Relaxed point defects in Ni3Cu (I4/mmm)

Each is one defect in a periodic cell, named by the atoms that it adds and removes. Nearby atoms may have rearranged, and its site needn't be the most stable one. Unless it was free, the lattice is the bulk crystal's, which may come from another functional.

One interstitial Be atom (BeCu16Ni48, net moment 30.2 μB), relaxed in r2SCAN with the lattice free:
65
Lattice="-7.0425 0 7.0197 0 -7.0425 7.0197 7.0425 0 7.0197" pbc="T T T"
Cu -0.021 -0.025 3.498
Ni -1.765 -1.769 3.826
Ni 0.038 -1.769 5.302
Ni 1.755 -0.002 5.254
Ni 0.004 -3.537 7.026
Cu -1.765 -1.769 7.013
Cu 1.74 -1.769 6.994
Ni -3.534 0 7.026
Ni 0.004 0 7.026
Ni 1.773 -7.03 8.774
Ni -1.765 -6.86 8.753
Ni 0.016 -5.274 8.774
Ni 3.496 -5.306 8.774
Ni -1.765 -3.531 8.769
Ni 1.74 -3.55 8.774
Ni -6.856 -1.769 8.753
Ni -3.527 -1.769 8.769
Ni -0.003 -1.769 8.769
Ni 3.326 -1.769 8.753
Ni -1.765 -0.006 8.769
Be 5.278 -1.769 8.915
Ni -1.765 -5.268 10.549
Ni 1.756 -5.29 10.532
Cu -3.523 -3.527 10.528
Cu -0.007 -3.527 10.528
Cu 3.533 -3.513 10.518
Cu 7.022 -3.513 10.518
Ni -5.264 -1.769 10.549
Ni -1.765 -1.769 10.527
Ni 1.734 -1.769 10.549
Cu -3.523 -0.011 10.528
Cu -0.007 -0.011 10.528
Cu 3.533 -0.025 10.518
Ni -1.765 -7.008 12.322
Ni -3.532 -5.291 12.274
Ni 0.002 -5.291 12.274
Ni 3.51 -5.289 12.274
Ni 5.278 -3.572 12.322
Ni -5.287 -3.536 12.274
Ni -1.765 -3.542 12.274
Ni 1.758 -3.536 12.274
Ni -3.538 -1.769 12.274
Ni 0.009 -1.769 12.274
Ni 3.475 -1.769 12.322
Ni 1.758 -0.002 12.274
Cu -1.765 -1.769 13.918
Ni -7.035 -7.039 14.033
Ni 3.506 -7.039 14.033
Cu -5.286 -5.29 14.027
Cu -1.765 -5.306 14.014
Cu 1.756 -5.29 14.027
Cu 5.278 -5.274 14.014
Ni -3.537 -3.541 14.033
Ni 0.007 -3.541 14.033
Ni 3.509 -3.537 14.045
Cu 1.772 -1.769 14.014
Ni 1.74 -7.03 15.794
Ni 0.016 -5.306 15.794
Ni 3.496 -5.274 15.794
Ni -1.765 -3.721 15.773
Ni 1.773 -3.55 15.794
Ni -1.765 -5.312 17.569
Ni 1.756 -5.29 17.552
Ni -1.765 -7.038 19.294
Ni 0.002 -5.289 19.294
